Relaxed crystal structures

In3SbS6 (P21/m), relaxed in HSEsol:
{"group": "P2_1/m", "cell": {"a": 10.59, "b": 3.835, "c": 12.469, "beta": 115.2}, "sites": [["In", "2e", 0.0218, 0.25, 0.1283], ["In", "2e", 0.227, 0.25, 0.7167], ["In", "2e", 0.6207, 0.25, 0.4707], ["Sb", "2e", 0.4122, 0.25, 0.0925], ["S", "2e", 0.0185, 0.25, 0.7561], ["S", "2e", 0.355, 0.25, 0.3935], ["S", "2e", 0.4781, 0.25, 0.7486], ["S", "2e", 0.6437, 0.25, 0.0868], ["S", "2e", 0.8271, 0.25, 0.4278], ["S", "2e", 0.8393, 0.25, 0.9183]]}

AuIn17Sb6S36 (Pm), relaxed in HSEsol:
{"group": "Pm", "cell": {"a": 10.576, "b": 11.429, "c": 12.534, "beta": 114.07}, "sites": [["Au", "1a", 0.0491, 0, 0.1534], ["In", "2c", 0.0198, 0.3325, 0.1292], ["In", "1a", 0.2272, 0, 0.715], ["In", "2c", 0.2337, 0.3318, 0.7246], ["In", "1a", 0.6287, 0, 0.4775], ["In", "2c", 0.6177, 0.3328, 0.4638], ["Sb", "1a", 0.4099, 0, 0.0925], ["Sb", "2c", 0.4131, 0.3319, 0.0925], ["S", "1a", 0.0204, 0, 0.7531], ["S", "2c", 0.0242, 0.3306, 0.7648], ["S", "1a", 0.3648, 0, 0.397], ["S", "2c", 0.3536, 0.3332, 0.3919], ["S", "1a", 0.4768, 0, 0.7487], ["S", "2c", 0.4843, 0.3336, 0.7508], ["S", "1a", 0.6437, 0, 0.0873], ["S", "2c", 0.6441, 0.3316, 0.0871], ["S", "1a", 0.8232, 0, 0.419], ["S", "2c", 0.8222, 0.3298, 0.417], ["S", "1a", 0.8176, 0, 0.8944], ["S", "2c", 0.8404, 0.3351, 0.9237], ["In", "1b", 0.9835, 0.5, 0.8764], ["In", "2c", 0.9663, 0.1599, 0.87], ["In", "1b", 0.7658, 0.5, 0.2769], ["In", "2c", 0.7633, 0.1632, 0.2699], ["In", "1b", 0.3775, 0.5, 0.5264], ["In", "2c", 0.3809, 0.1672, 0.5281], ["Sb", "1b", 0.5896, 0.5, 0.9052], ["Sb", "2c", 0.5895, 0.1651, 0.9033], ["S", "1b", 0.9806, 0.5, 0.2457], ["S", "2c", 0.9867, 0.1588, 0.2439], ["S", "1b", 0.6411, 0.5, 0.5985], ["S", "2c", 0.6447, 0.1707, 0.6047], ["S", "1b", 0.5163, 0.5, 0.2487], ["S", "2c", 0.5141, 0.1664, 0.2488], ["S", "1b", 0.3595, 0.5, 0.9155], ["S", "2c", 0.3587, 0.1678, 0.9143], ["S", "1b", 0.1793, 0.5, 0.5814], ["S", "2c", 0.1775, 0.1697, 0.575], ["S", "1b", 0.1606, 0.5, 0.0837], ["S", "2c", 0.1465, 0.1516, 0.0807]]}

CuIn17Sb6S36 (Pm), relaxed in HSEsol:
{"group": "Pm", "cell": {"a": 10.551, "b": 11.416, "c": 12.456, "beta": 114.57}, "sites": [["Cu", "1a", 0.0362, 0, 0.1384], ["In", "2c", 0.0223, 0.3308, 0.1304], ["In", "1a", 0.2233, 0, 0.7143], ["In", "2c", 0.2268, 0.3318, 0.7174], ["In", "1a", 0.6268, 0, 0.4742], ["In", "2c", 0.6213, 0.332, 0.4666], ["Sb", "1a", 0.4073, 0, 0.0918], ["Sb", "2c", 0.413, 0.3322, 0.0922], ["S", "1a", 0.0132, 0, 0.7508], ["S", "2c", 0.0221, 0.3302, 0.7632], ["S", "1a", 0.3617, 0, 0.3945], ["S", "2c", 0.3558, 0.3345, 0.3936], ["S", "1a", 0.4748, 0, 0.7469], ["S", "2c", 0.4785, 0.335, 0.7473], ["S", "1a", 0.6403, 0, 0.0825], ["S", "2c", 0.6444, 0.3313, 0.0869], ["S", "1a", 0.8282, 0, 0.4236], ["S", "2c", 0.8276, 0.33, 0.4209], ["S", "1a", 0.8284, 0, 0.9153], ["S", "2c", 0.84, 0.3344, 0.9228], ["In", "1b", 0.9809, 0.5, 0.8744], ["In", "2c", 0.9666, 0.1599, 0.8713], ["In", "1b", 0.7698, 0.5, 0.2795], ["In", "2c", 0.7713, 0.1631, 0.2741], ["In", "1b", 0.3837, 0.5, 0.5333], ["In", "2c", 0.381, 0.1667, 0.5281], ["Sb", "1b", 0.5876, 0.5, 0.9041], ["Sb", "2c", 0.5895, 0.1631, 0.9052], ["S", "1b", 0.9827, 0.5, 0.2458], ["S", "2c", 0.9838, 0.1513, 0.2336], ["S", "1b", 0.6491, 0.5, 0.6025], ["S", "2c", 0.6472, 0.1687, 0.607], ["S", "1b", 0.5194, 0.5, 0.2499], ["S", "2c", 0.5208, 0.1654, 0.2505], ["S", "1b", 0.3586, 0.5, 0.9168], ["S", "2c", 0.3555, 0.1676, 0.9121], ["S", "1b", 0.1736, 0.5, 0.5743], ["S", "2c", 0.1732, 0.1675, 0.5704], ["S", "1b", 0.1616, 0.5, 0.0839], ["S", "2c", 0.148, 0.1461, 0.0838]]}

AgIn17Sb6S36 (Pm), relaxed in HSEsol:
{"group": "Pm", "cell": {"a": 10.561, "b": 11.453, "c": 12.492, "beta": 114.44}, "sites": [["Ag", "1a", 0.0471, 0, 0.1488], ["In", "2c", 0.021, 0.3335, 0.1294], ["In", "1a", 0.2253, 0, 0.7136], ["In", "2c", 0.2296, 0.3319, 0.7202], ["In", "1a", 0.626, 0, 0.474], ["In", "2c", 0.6181, 0.3328, 0.4643], ["Sb", "1a", 0.4115, 0, 0.0925], ["Sb", "2c", 0.413, 0.3316, 0.0922], ["S", "1a", 0.0193, 0, 0.7539], ["S", "2c", 0.0225, 0.3306, 0.763], ["S", "1a", 0.3606, 0, 0.3941], ["S", "2c", 0.3527, 0.3337, 0.3912], ["S", "1a", 0.476, 0, 0.7487], ["S", "2c", 0.4807, 0.3338, 0.75], ["S", "1a", 0.6445, 0, 0.0865], ["S", "2c", 0.6446, 0.3321, 0.0872], ["S", "1a", 0.8265, 0, 0.4223], ["S", "2c", 0.8256, 0.3309, 0.4211], ["S", "1a", 0.826, 0, 0.9059], ["S", "2c", 0.8397, 0.335, 0.9225], ["In", "1b", 0.9814, 0.5, 0.8744], ["In", "2c", 0.9682, 0.1607, 0.8715], ["In", "1b", 0.7687, 0.5, 0.2795], ["In", "2c", 0.7693, 0.1643, 0.2745], ["In", "1b", 0.3783, 0.5, 0.5274], ["In", "2c", 0.3793, 0.167, 0.5264], ["Sb", "1b", 0.5887, 0.5, 0.906], ["Sb", "2c", 0.5901, 0.1647, 0.9048], ["S", "1b", 0.9822, 0.5, 0.2465], ["S", "2c", 0.9877, 0.1612, 0.2432], ["S", "1b", 0.6426, 0.5, 0.6], ["S", "2c", 0.6441, 0.1694, 0.6043], ["S", "1b", 0.5185, 0.5, 0.2499], ["S", "2c", 0.5195, 0.1663, 0.2504], ["S", "1b", 0.3587, 0.5, 0.9167], ["S", "2c", 0.3588, 0.1676, 0.9148], ["S", "1b", 0.176, 0.5, 0.5772], ["S", "2c", 0.1748, 0.1685, 0.5723], ["S", "1b", 0.161, 0.5, 0.083], ["S", "2c", 0.1521, 0.1563, 0.0821]]}

AgIn23Sb8S48 (Pm), relaxed in HSEsol:
{"group": "Pm", "cell": {"a": 10.561, "b": 15.309, "c": 12.473, "beta": 114.66}, "sites": [["Ag", "1a", 0.0472, 0, 0.1482], ["In", "2c", 0.0217, 0.2495, 0.1288], ["In", "1b", 0.0237, 0.5, 0.1297], ["In", "1a", 0.2293, 0, 0.7195], ["In", "2c", 0.218, 0.2489, 0.7068], ["In", "1b", 0.2348, 0.5, 0.7239], ["In", "1a", 0.6286, 0, 0.479], ["In", "2c", 0.6118, 0.2492, 0.4534], ["In", "1b", 0.6185, 0.5, 0.4715], ["Sb", "1a", 0.4083, 0, 0.0836], ["Sb", "2c", 0.4175, 0.2484, 0.1001], ["Sb", "1b", 0.4097, 0.5, 0.0844], ["S", "1a", 0.0164, 0, 0.7512], ["S", "2c", 0.0232, 0.2477, 0.7633], ["S", "1b", 0.0207, 0.5, 0.7578], ["S", "1a", 0.3622, 0, 0.3924], ["S", "2c", 0.3444, 0.2493, 0.3874], ["S", "1b", 0.3518, 0.5, 0.3891], ["S", "1a", 0.4779, 0, 0.7463], ["S", "2c", 0.4729, 0.25, 0.7521], ["S", "1b", 0.4839, 0.5, 0.749], ["S", "1a", 0.6469, 0, 0.0886], ["S", "2c", 0.6439, 0.2488, 0.0858], ["S", "1b", 0.6467, 0.5, 0.0896], ["S", "1a", 0.8265, 0, 0.424], ["S", "2c", 0.8317, 0.2479, 0.4251], ["S", "1b", 0.8235, 0.5, 0.426], ["S", "1a", 0.8247, 0, 0.9052], ["S", "2c", 0.839, 0.251, 0.9203], ["S", "1b", 0.8413, 0.5, 0.9212], ["In", "2c", 0.9665, 0.1198, 0.8698], ["In", "2c", 0.9807, 0.3749, 0.8738], ["In", "2c", 0.7727, 0.1238, 0.2776], ["In", "2c", 0.7725, 0.3741, 0.2832], ["In", "2c", 0.3777, 0.1248, 0.5244], ["In", "2c", 0.3741, 0.3742, 0.5226], ["Sb", "2c", 0.5893, 0.1227, 0.905], ["Sb", "2c", 0.5889, 0.3753, 0.9072], ["S", "2c", 0.9886, 0.1207, 0.2429], ["S", "2c", 0.982, 0.3746, 0.2446], ["S", "2c", 0.6422, 0.1301, 0.602], ["S", "2c", 0.638, 0.3711, 0.5983], ["S", "2c", 0.523, 0.128, 0.2539], ["S", "2c", 0.5221, 0.3708, 0.2533], ["S", "2c", 0.3581, 0.1206, 0.9159], ["S", "2c", 0.3583, 0.3789, 0.9171], ["S", "2c", 0.1721, 0.1227, 0.5693], ["S", "2c", 0.1725, 0.3778, 0.573], ["S", "2c", 0.1517, 0.1164, 0.0807], ["S", "2c", 0.1615, 0.3739, 0.0824]]}

In18GeSb6S35 (Pm), relaxed in HSEsol:
{"group": "Pm", "cell": {"a": 10.647, "b": 11.49, "c": 12.493, "beta": 114.24}, "sites": [["In", "1a", 0.0218, 0, 0.1283], ["In", "2c", 0.0146, 0.3333, 0.1242], ["In", "1a", 0.2229, 0, 0.7134], ["In", "2c", 0.225, 0.332, 0.7176], ["In", "1a", 0.6397, 0, 0.4937], ["In", "2c", 0.6434, 0.3331, 0.4958], ["Sb", "1a", 0.406, 0, 0.0913], ["Sb", "2c", 0.41, 0.3339, 0.091], ["S", "1a", 0.0191, 0, 0.759], ["S", "2c", 0.0148, 0.3333, 0.7553], ["S", "1a", 0.3809, 0, 0.413], ["S", "2c", 0.3845, 0.3352, 0.4155], ["S", "1a", 0.4738, 0, 0.7469], ["S", "2c", 0.4745, 0.3369, 0.7434], ["Ge", "1a", 0.6544, 0, 0.0877], ["S", "2c", 0.6361, 0.3336, 0.0766], ["S", "1a", 0.8367, 0, 0.441], ["S", "2c", 0.8276, 0.3327, 0.4266], ["S", "1a", 0.8386, 0, 0.9231], ["S", "2c", 0.8332, 0.3321, 0.9191], ["In", "1b", 0.9688, 0.5, 0.8679], ["In", "2c", 0.9734, 0.1672, 0.8711], ["In", "1b", 0.7688, 0.5, 0.2838], ["In", "2c", 0.7814, 0.1608, 0.2917], ["In", "1b", 0.4019, 0.5, 0.5559], ["In", "2c", 0.3969, 0.1674, 0.548], ["Sb", "1b", 0.5858, 0.5, 0.9101], ["Sb", "2c", 0.5782, 0.1671, 0.9082], ["S", "1b", 0.9717, 0.5, 0.2391], ["S", "2c", 0.9857, 0.1676, 0.2475], ["S", "1b", 0.6731, 0.5, 0.6283], ["S", "2c", 0.6652, 0.1661, 0.6273], ["S", "1b", 0.5207, 0.5, 0.2466], ["S", "2c", 0.5254, 0.1613, 0.2434], ["S", "1b", 0.3541, 0.5, 0.9143], ["S", "2c", 0.346, 0.1731, 0.9057], ["S", "1b", 0.1766, 0.5, 0.5753], ["S", "2c", 0.1766, 0.1671, 0.5721], ["S", "1b", 0.1523, 0.5, 0.0764], ["S", "2c", 0.1545, 0.1697, 0.079]]}

In18GeSb6S35 (Pm), relaxed in HSEsol:
{"group": "Pm", "cell": {"a": 10.694, "b": 11.648, "c": 12.206, "beta": 116.39}, "sites": [["In", "1a", 0.0218, 0, 0.1283], ["In", "2c", 0.0249, 0.332, 0.1285], ["In", "1a", 0.2186, 0, 0.7148], ["In", "2c", 0.2118, 0.3362, 0.697], ["In", "1a", 0.5967, 0, 0.4566], ["In", "2c", 0.611, 0.3321, 0.4648], ["Sb", "1a", 0.4181, 0, 0.097], ["Sb", "2c", 0.4178, 0.3367, 0.0982], ["Ge", "1a", -0.0246, 0, 0.7152], ["S", "2c", 0.0363, 0.3383, 0.7692], ["S", "1a", 0.3269, 0, 0.3738], ["S", "2c", 0.3394, 0.3352, 0.3764], ["S", "1a", 0.4688, 0, 0.7564], ["S", "2c", 0.4649, 0.3387, 0.7564], ["S", "1a", 0.6464, 0, 0.0925], ["S", "2c", 0.6497, 0.3322, 0.1027], ["S", "1a", 0.8527, 0, 0.493], ["S", "2c", 0.8408, 0.3447, 0.4553], ["S", "1a", 0.821, 0, 0.9208], ["S", "2c", 0.8329, 0.3371, 0.9106], ["In", "1b", 0.979, 0.5, 0.8722], ["In", "2c", 0.9439, 0.169, 0.85], ["In", "1b", 0.7785, 0.5, 0.2907], ["In", "2c", 0.8099, 0.1738, 0.3292], ["In", "1b", 0.3705, 0.5, 0.5187], ["In", "2c", 0.3597, 0.1688, 0.5086], ["Sb", "1b", 0.5878, 0.5, 0.9152], ["Sb", "2c", 0.5898, 0.1604, 0.9196], ["S", "1b", 0.9745, 0.5, 0.2374], ["S", "2c", 0.9771, 0.1654, 0.2455], ["S", "1b", 0.6315, 0.5, 0.6034], ["S", "2c", 0.6224, 0.1659, 0.6029], ["S", "1b", 0.5337, 0.5, 0.2694], ["S", "2c", 0.5584, 0.1571, 0.281], ["S", "1b", 0.3641, 0.5, 0.9368], ["S", "2c", 0.3607, 0.1656, 0.9301], ["S", "1b", 0.1598, 0.5, 0.5517], ["S", "2c", 0.1663, 0.1666, 0.562], ["S", "1b", 0.1634, 0.5, 0.0883], ["S", "2c", 0.1441, 0.1641, 0.0707]]}

AuIn18Sb5S36 (Pm), relaxed in HSEsol:
{"group": "Pm", "cell": {"a": 10.696, "b": 11.465, "c": 12.445, "beta": 115.28}, "sites": [["In", "1a", 0.0218, 0, 0.1283], ["In", "2c", 0.0246, 0.3316, 0.124], ["In", "1a", 0.2495, 0, 0.7312], ["In", "2c", 0.2139, 0.3368, 0.6913], ["In", "1a", 0.6139, 0, 0.4491], ["In", "2c", 0.6396, 0.3343, 0.4891], ["Au", "1a", 0.441, 0, 0.0895], ["Sb", "2c", 0.4163, 0.3351, 0.0943], ["S", "1a", 0.034, 0, 0.7552], ["S", "2c", 0.0329, 0.3335, 0.759], ["S", "1a", 0.353, 0, 0.3923], ["S", "2c", 0.3778, 0.3389, 0.4053], ["S", "1a", 0.4957, 0, 0.7556], ["S", "2c", 0.4681, 0.3375, 0.7501], ["S", "1a", 0.7059, 0, 0.0851], ["S", "2c", 0.649, 0.3307, 0.092], ["S", "1a", 0.8371, 0, 0.4302], ["S", "2c", 0.8256, 0.3331, 0.4241], ["S", "1a", 0.8515, 0, 0.9103], ["S", "2c", 0.8455, 0.3315, 0.9121], ["In", "1b", 0.9818, 0.5, 0.8712], ["In", "2c", 0.9927, 0.1647, 0.8725], ["In", "1b", 0.7718, 0.5, 0.2754], ["In", "2c", 0.779, 0.1641, 0.2829], ["In", "1b", 0.4041, 0.5, 0.553], ["In", "2c", 0.3912, 0.1661, 0.5305], ["Sb", "1b", 0.5868, 0.5, 0.9064], ["Sb", "2c", 0.6106, 0.1559, 0.9223], ["S", "1b", 0.9784, 0.5, 0.235], ["S", "2c", 0.9894, 0.1698, 0.2472], ["S", "1b", 0.6712, 0.5, 0.6264], ["S", "2c", 0.6533, 0.1574, 0.6054], ["S", "1b", 0.5249, 0.5, 0.2518], ["S", "2c", 0.5233, 0.1442, 0.2393], ["S", "1b", 0.3654, 0.5, 0.9249], ["S", "2c", 0.3806, 0.1441, 0.9377], ["S", "1b", 0.1668, 0.5, 0.5492], ["S", "2c", 0.1854, 0.1581, 0.5725], ["S", "1b", 0.1658, 0.5, 0.0809], ["S", "2c", 0.1653, 0.1669, 0.084]]}

TlIn18Sb5S36 (Pm), relaxed in HSEsol:
{"group": "Pm", "cell": {"a": 10.597, "b": 11.456, "c": 12.484, "beta": 115.28}, "sites": [["In", "1a", 0.0218, 0, 0.1283], ["In", "2c", 0.0291, 0.3343, 0.1321], ["In", "1a", 0.2396, 0, 0.7245], ["In", "2c", 0.233, 0.3345, 0.7167], ["In", "1a", 0.6296, 0, 0.4703], ["In", "2c", 0.632, 0.3326, 0.4776], ["Tl", "1a", 0.4002, 0, 0.095], ["Sb", "2c", 0.4205, 0.3317, 0.0978], ["S", "1a", 0.022, 0, 0.752], ["S", "2c", 0.0275, 0.3337, 0.7593], ["S", "1a", 0.3637, 0, 0.3968], ["S", "2c", 0.3677, 0.3375, 0.4028], ["S", "1a", 0.4912, 0, 0.7539], ["S", "2c", 0.4846, 0.3368, 0.7511], ["S", "1a", 0.6565, 0, 0.0861], ["S", "2c", 0.6523, 0.3297, 0.094], ["S", "1a", 0.8338, 0, 0.4236], ["S", "2c", 0.8337, 0.332, 0.4288], ["S", "1a", 0.8438, 0, 0.9171], ["S", "2c", 0.8499, 0.3317, 0.9223], ["In", "1b", 0.9857, 0.5, 0.8745], ["In", "2c", 0.9847, 0.165, 0.8705], ["In", "1b", 0.7779, 0.5, 0.2854], ["In", "2c", 0.7749, 0.1683, 0.279], ["In", "1b", 0.3974, 0.5, 0.5476], ["In", "2c", 0.389, 0.1669, 0.5321], ["Sb", "1b", 0.5918, 0.5, 0.905], ["Sb", "2c", 0.599, 0.1586, 0.9179], ["S", "1b", 0.9869, 0.5, 0.2467], ["S", "2c", 0.9922, 0.1679, 0.2471], ["S", "1b", 0.6638, 0.5, 0.6145], ["S", "2c", 0.6555, 0.1644, 0.6106], ["S", "1b", 0.5256, 0.5, 0.2523], ["S", "2c", 0.5252, 0.1663, 0.2561], ["S", "1b", 0.3661, 0.5, 0.9191], ["S", "2c", 0.3627, 0.1617, 0.9165], ["S", "1b", 0.1764, 0.5, 0.5719], ["S", "2c", 0.1837, 0.1651, 0.5763], ["S", "1b", 0.1692, 0.5, 0.0861], ["S", "2c", 0.1694, 0.1577, 0.0801]]}

In17TaSb6S36 (Pm), relaxed in HSEsol:
{"group": "Pm", "cell": {"a": 10.612, "b": 11.588, "c": 12.379, "beta": 115.33}, "sites": [["Ta", "1a", 0.0001, 0, 0.1073], ["In", "2c", 0.03, 0.3348, 0.1321], ["In", "1a", 0.2205, 0, 0.7132], ["In", "2c", 0.2195, 0.332, 0.7042], ["In", "1a", 0.6236, 0, 0.4725], ["In", "2c", 0.6311, 0.332, 0.4832], ["Sb", "1a", 0.4069, 0, 0.0934], ["Sb", "2c", 0.4104, 0.3366, 0.089], ["S", "1a", 0.0137, 0, 0.7589], ["S", "2c", 0.0215, 0.3343, 0.7554], ["S", "1a", 0.3609, 0, 0.3991], ["S", "2c", 0.3678, 0.334, 0.4035], ["S", "1a", 0.47, 0, 0.7428], ["S", "2c", 0.4713, 0.3374, 0.7438], ["S", "1a", 0.6327, 0, 0.0767], ["S", "2c", 0.6398, 0.3311, 0.0818], ["S", "1a", 0.834, 0, 0.4348], ["S", "2c", 0.8293, 0.3321, 0.4298], ["S", "1a", 0.8284, 0, 0.9145], ["S", "2c", 0.8409, 0.3322, 0.916], ["In", "1b", 0.9721, 0.5, 0.8681], ["In", "2c", 0.9805, 0.1713, 0.8719], ["In", "1b", 0.7755, 0.5, 0.2882], ["In", "2c", 0.7756, 0.1636, 0.2885], ["In", "1b", 0.3919, 0.5, 0.5431], ["In", "2c", 0.3882, 0.1651, 0.5381], ["Sb", "1b", 0.5876, 0.5, 0.9077], ["Sb", "2c", 0.5814, 0.166, 0.9096], ["S", "1b", 0.9752, 0.5, 0.2405], ["S", "2c", 0.9523, 0.1536, 0.2098], ["S", "1b", 0.661, 0.5, 0.6171], ["S", "2c", 0.6552, 0.1637, 0.6145], ["S", "1b", 0.5236, 0.5, 0.248], ["S", "2c", 0.5242, 0.1625, 0.2505], ["S", "1b", 0.3587, 0.5, 0.9173], ["S", "2c", 0.348, 0.1682, 0.9069], ["S", "1b", 0.1682, 0.5, 0.5632], ["S", "2c", 0.1686, 0.1642, 0.564], ["S", "1b", 0.1632, 0.5, 0.0776], ["S", "2c", 0.152, 0.1525, 0.0879]]}

In23NbSb8S48 (Pm), relaxed in HSEsol:
{"group": "Pm", "cell": {"a": 10.597, "b": 15.434, "c": 12.393, "beta": 115.25}, "sites": [["Nb", "1a", 0.002, 0, 0.1084], ["In", "2c", 0.0294, 0.2515, 0.1315], ["In", "1b", 0.0209, 0.5, 0.1272], ["In", "1a", 0.2248, 0, 0.7181], ["In", "2c", 0.2117, 0.2497, 0.6959], ["In", "1b", 0.2286, 0.5, 0.7194], ["In", "1a", 0.6292, 0, 0.4837], ["In", "2c", 0.6175, 0.249, 0.4631], ["In", "1b", 0.6274, 0.5, 0.4823], ["Sb", "1a", 0.4028, 0, 0.0824], ["Sb", "2c", 0.4172, 0.25, 0.1016], ["Sb", "1b", 0.4072, 0.5, 0.0812], ["S", "1a", 0.0134, 0, 0.759], ["S", "2c", 0.0237, 0.251, 0.7582], ["S", "1b", 0.0156, 0.5, 0.7538], ["S", "1a", 0.3649, 0, 0.3997], ["S", "2c", 0.353, 0.2477, 0.3971], ["S", "1b", 0.3623, 0.5, 0.3951], ["S", "1a", 0.473, 0, 0.7419], ["S", "2c", 0.4664, 0.2501, 0.7481], ["S", "1b", 0.4777, 0.5, 0.7449], ["S", "1a", 0.6372, 0, 0.0834], ["S", "2c", 0.6386, 0.2492, 0.0807], ["S", "1b", 0.6444, 0.5, 0.085], ["S", "1a", 0.8302, 0, 0.4334], ["S", "2c", 0.8353, 0.2488, 0.4332], ["S", "1b", 0.8276, 0.5, 0.4317], ["S", "1a", 0.8299, 0, 0.9156], ["S", "2c", 0.8409, 0.2498, 0.9159], ["S", "1b", 0.8357, 0.5, 0.9169], ["In", "2c", 0.9815, 0.128, 0.8736], ["In", "2c", 0.9747, 0.3759, 0.87], ["In", "2c", 0.7776, 0.1239, 0.2894], ["In", "2c", 0.7787, 0.3741, 0.2908], ["In", "2c", 0.3871, 0.1232, 0.5384], ["In", "2c", 0.3814, 0.3747, 0.5298], ["Sb", "2c", 0.5826, 0.1251, 0.9104], ["Sb", "2c", 0.5862, 0.3769, 0.9076], ["S", "2c", 0.9543, 0.1165, 0.2112], ["S", "2c", 0.9784, 0.376, 0.2417], ["S", "2c", 0.6525, 0.1287, 0.6108], ["S", "2c", 0.6475, 0.3711, 0.608], ["S", "2c", 0.526, 0.1279, 0.2541], ["S", "2c", 0.5277, 0.37, 0.2543], ["S", "2c", 0.3501, 0.12, 0.9122], ["S", "2c", 0.3555, 0.3803, 0.9147], ["S", "2c", 0.1666, 0.1209, 0.564], ["S", "2c", 0.1693, 0.3794, 0.5658], ["S", "2c", 0.1541, 0.1166, 0.0879], ["S", "2c", 0.1611, 0.378, 0.0802]]}

In17NbSb6S36 (Pm), relaxed in HSEsol:
{"group": "Pm", "cell": {"a": 10.609, "b": 11.576, "c": 12.382, "beta": 115.32}, "sites": [["Nb", "1a", 0.0017, 0, 0.1086], ["In", "2c", 0.0278, 0.3349, 0.1308], ["In", "1a", 0.2203, 0, 0.7128], ["In", "2c", 0.2194, 0.3324, 0.7047], ["In", "1a", 0.6229, 0, 0.4725], ["In", "2c", 0.6297, 0.3322, 0.4817], ["Sb", "1a", 0.4073, 0, 0.093], ["Sb", "2c", 0.4106, 0.3359, 0.0895], ["S", "1a", 0.0148, 0, 0.7599], ["S", "2c", 0.0212, 0.334, 0.7555], ["S", "1a", 0.3601, 0, 0.3986], ["S", "2c", 0.3663, 0.3342, 0.4027], ["S", "1a", 0.4701, 0, 0.7434], ["S", "2c", 0.4709, 0.3367, 0.7436], ["S", "1a", 0.633, 0, 0.0769], ["S", "2c", 0.6398, 0.332, 0.0818], ["S", "1a", 0.8342, 0, 0.4359], ["S", "2c", 0.8298, 0.333, 0.4304], ["S", "1a", 0.8299, 0, 0.9152], ["S", "2c", 0.8402, 0.3323, 0.9158], ["In", "1b", 0.9722, 0.5, 0.868], ["In", "2c", 0.9822, 0.1711, 0.8737], ["In", "1b", 0.775, 0.5, 0.2872], ["In", "2c", 0.7777, 0.164, 0.2903], ["In", "1b", 0.3912, 0.5, 0.5427], ["In", "2c", 0.3873, 0.1654, 0.5374], ["Sb", "1b", 0.5866, 0.5, 0.9076], ["Sb", "2c", 0.5821, 0.1658, 0.9097], ["S", "1b", 0.9765, 0.5, 0.2412], ["S", "2c", 0.9529, 0.1552, 0.2108], ["S", "1b", 0.6597, 0.5, 0.6162], ["S", "2c", 0.6541, 0.1641, 0.6137], ["S", "1b", 0.5236, 0.5, 0.2487], ["S", "2c", 0.5257, 0.163, 0.2507], ["S", "1b", 0.3576, 0.5, 0.9168], ["S", "2c", 0.3491, 0.1681, 0.9082], ["S", "1b", 0.1677, 0.5, 0.5632], ["S", "2c", 0.1682, 0.1644, 0.5642], ["S", "1b", 0.162, 0.5, 0.0781], ["S", "2c", 0.1538, 0.1558, 0.0888]]}

CuIn23Sb8S48 (Pm), relaxed in HSEsol:
{"group": "Pm", "cell": {"a": 10.553, "b": 15.271, "c": 12.438, "beta": 114.82}, "sites": [["Cu", "1a", 0.036, 0, 0.1372], ["In", "2c", 0.0227, 0.2469, 0.1295], ["In", "1b", 0.0252, 0.5, 0.1308], ["In", "1a", 0.2273, 0, 0.7203], ["In", "2c", 0.2161, 0.2486, 0.7051], ["In", "1b", 0.232, 0.5, 0.7207], ["In", "1a", 0.629, 0, 0.4787], ["In", "2c", 0.6146, 0.2487, 0.4551], ["In", "1b", 0.6226, 0.5, 0.4754], ["Sb", "1a", 0.404, 0, 0.0829], ["Sb", "2c", 0.4176, 0.2489, 0.1005], ["Sb", "1b", 0.4101, 0.5, 0.0844], ["S", "1a", 0.0098, 0, 0.7477], ["S", "2c", 0.0222, 0.2473, 0.7629], ["S", "1b", 0.0205, 0.5, 0.7579], ["S", "1a", 0.3627, 0, 0.3919], ["S", "2c", 0.3468, 0.2495, 0.3889], ["S", "1b", 0.3561, 0.5, 0.3926], ["S", "1a", 0.4767, 0, 0.7442], ["S", "2c", 0.4711, 0.2511, 0.7498], ["S", "1b", 0.4819, 0.5, 0.7473], ["S", "1a", 0.6422, 0, 0.0841], ["S", "2c", 0.6434, 0.2483, 0.085], ["S", "1b", 0.6478, 0.5, 0.091], ["S", "1a", 0.8287, 0, 0.4257], ["S", "2c", 0.8338, 0.2472, 0.4249], ["S", "1b", 0.8254, 0.5, 0.4269], ["S", "1a", 0.8272, 0, 0.9151], ["S", "2c", 0.8386, 0.2503, 0.9204], ["S", "1b", 0.8418, 0.5, 0.9216], ["In", "2c", 0.9642, 0.1191, 0.8693], ["In", "2c", 0.98, 0.3745, 0.8736], ["In", "2c", 0.7755, 0.1229, 0.2778], ["In", "2c", 0.7731, 0.3743, 0.2829], ["In", "2c", 0.3787, 0.1243, 0.5253], ["In", "2c", 0.3782, 0.3738, 0.527], ["Sb", "2c", 0.5883, 0.1212, 0.9051], ["Sb", "2c", 0.5884, 0.3743, 0.9063], ["S", "2c", 0.9848, 0.113, 0.2333], ["S", "2c", 0.9829, 0.3733, 0.2446], ["S", "2c", 0.6445, 0.1295, 0.6041], ["S", "2c", 0.6433, 0.3704, 0.6015], ["S", "2c", 0.5249, 0.1267, 0.2536], ["S", "2c", 0.5229, 0.37, 0.2544], ["S", "2c", 0.3542, 0.1206, 0.9125], ["S", "2c", 0.3585, 0.3789, 0.9175], ["S", "2c", 0.1708, 0.1221, 0.5676], ["S", "2c", 0.1706, 0.3775, 0.5704], ["S", "2c", 0.1475, 0.1085, 0.082], ["S", "2c", 0.1623, 0.3724, 0.083]]}
